Relaxed structures from a DFT study of these cases:
- solid W(C16H20)H2 (C16H20 has SMILES CC(C)(c1ccc[cH-]1)C(C)(C)c1ccc[cH-]1); molecular crystal, 4 formula units per primitive cell, hypothetical packing copied from the Mo analogue
- gaseous W(C16H20)H2 (C16H20 has SMILES CC(C)(c1ccc[cH-]1)C(C)(C)c1ccc[cH-]1); 4 formula units per primitive cell, hypothetical packing copied from the Mo analogue

They can include metastable forms, forms that only their symmetry keeps from distorting, and reference structures, such as a clean host or a free molecule. Many lattices were held, and may come from another functional.

The crystal (W(C16H20)H2), relaxed in rev-vdW-DF2 with the lattice free:
{"group": "C2/c", "cell": {"a": 32.624, "b": 7.551, "c": 10.889, "beta": 106.77}, "sites": [["C", "8f", 0.0478, 0.38, 0.4536], ["C", "8f", 0.0482, 0.1186, 0.7018], ["C", "8f", 0.0715, 0.0201, 0.5168], ["C", "8f", 0.0717, 0.4783, 0.6792], ["C", "8f", 0.0818, 0.3487, 0.5829], ["C", "8f", 0.082, 0.1497, 0.6305], ["C", "8f", 0.1265, 0.3919, 0.5711], ["C", "8f", 0.1267, 0.1068, 0.7184], ["C", "8f", 0.148, 0.3153, 0.4837], ["C", "8f", 0.1485, 0.1833, 0.8431], ["C", "8f", 0.1554, 0.4771, 0.1486], ["C", "8f", 0.1556, 0.0238, 0.1902], ["C", "8f", 0.1888, 0.3991, 0.5077], ["C", "8f", 0.1894, 0.0998, 0.8887], ["C", "8f", 0.1936, 0.4759, 0.1081], ["C", "8f", 0.1939, 0.025, 0.296], ["H", "8f", 0.0157, 0.3411, 0.459], ["H", "8f", 0.0162, 0.1589, 0.6419], ["H", "8f", 0.0385, 0.04, 0.4557], ["H", "8f", 0.0389, 0.4587, 0.6847], ["H", "8f", 0.0465, 0.4779, 0.9292], ["H", "8f", 0.0467, 0.0236, 0.2237], ["H", "8f", 0.0545, 0.3067, 0.3744], ["H", "8f", 0.0553, 0.1915, 0.793], ["H", "8f", 0.0739, 0.1174, 0.0526], ["H", "8f", 0.074, 0.3842, 0.1476], ["H", "8f", 0.0932, 0.033, 0.4568], ["H", "8f", 0.0938, 0.4653, 0.7764], ["H", "8f", 0.1357, 0.2155, 0.4101], ["H", "8f", 0.1363, 0.2828, 0.8958], ["H", "8f", 0.149, 0.3893, 0.2198], ["H", "8f", 0.1491, 0.1115, 0.1078], ["H", "8f", 0.2127, 0.3693, 0.4584], ["H", "8f", 0.2135, 0.1296, 0.9789], ["H", "8f", 0.2217, 0.3945, 0.1504], ["H", "8f", 0.2221, 0.1062, 0.3017], ["H", "8f", 0.2249, 0.1548, 0.6504], ["H", "8f", 0.2251, 0.3451, 0.8075], ["W", "8f", 0.1828, 0.2497, 0.6928]]}

A free molecule (16 C, 22 H and 1 W atoms), relaxed in rev-vdW-DF2:
39
pbc="F F F"
H -1.505 -2.32 -1.615
H -1.678 -1.948 0.113
H -0.564 -3.23 -0.419
H 0.522 -1.972 -2.83
H 1.579 -2.725 -1.612
H 1.915 -1.073 -2.196
H 2.904 -0.363 1.301
H 2.538 0.3 -0.307
H 2.985 -1.413 -0.126
H 1.568 -2.035 2.36
H 1.453 -3.089 0.929
H -0.025 -2.55 1.771
H -0.363 3.32 -2.367
H -2.836 2.321 -2.054
H -2.258 1.706 2.957
H -0.051 3.215 2.704
H 1.424 1.424 -1.763
H -2.637 -0.251 -1.278
H -1.809 -0.686 1.849
H 1.847 1.766 1.456
H -0.533 3.368 0.18
H -2.442 2.336 0.489
C -0.957 -2.233 -0.665
C 1.115 -1.775 -1.923
C 2.427 -0.586 0.334
C 0.979 -2.241 1.452
C 0.193 -1.22 -0.82
C 0.956 -0.985 0.561
C -0.603 2.307 -2.058
C -1.909 1.781 -1.889
C -1.327 1.395 2.493
C -0.164 2.193 2.355
C 0.347 1.309 -1.694
C -1.804 0.428 -1.421
C -1.1 0.137 1.864
C 0.829 1.442 1.641
C -0.387 0.121 -1.285
C 0.248 0.147 1.317
W -0.876 1.68 0.197
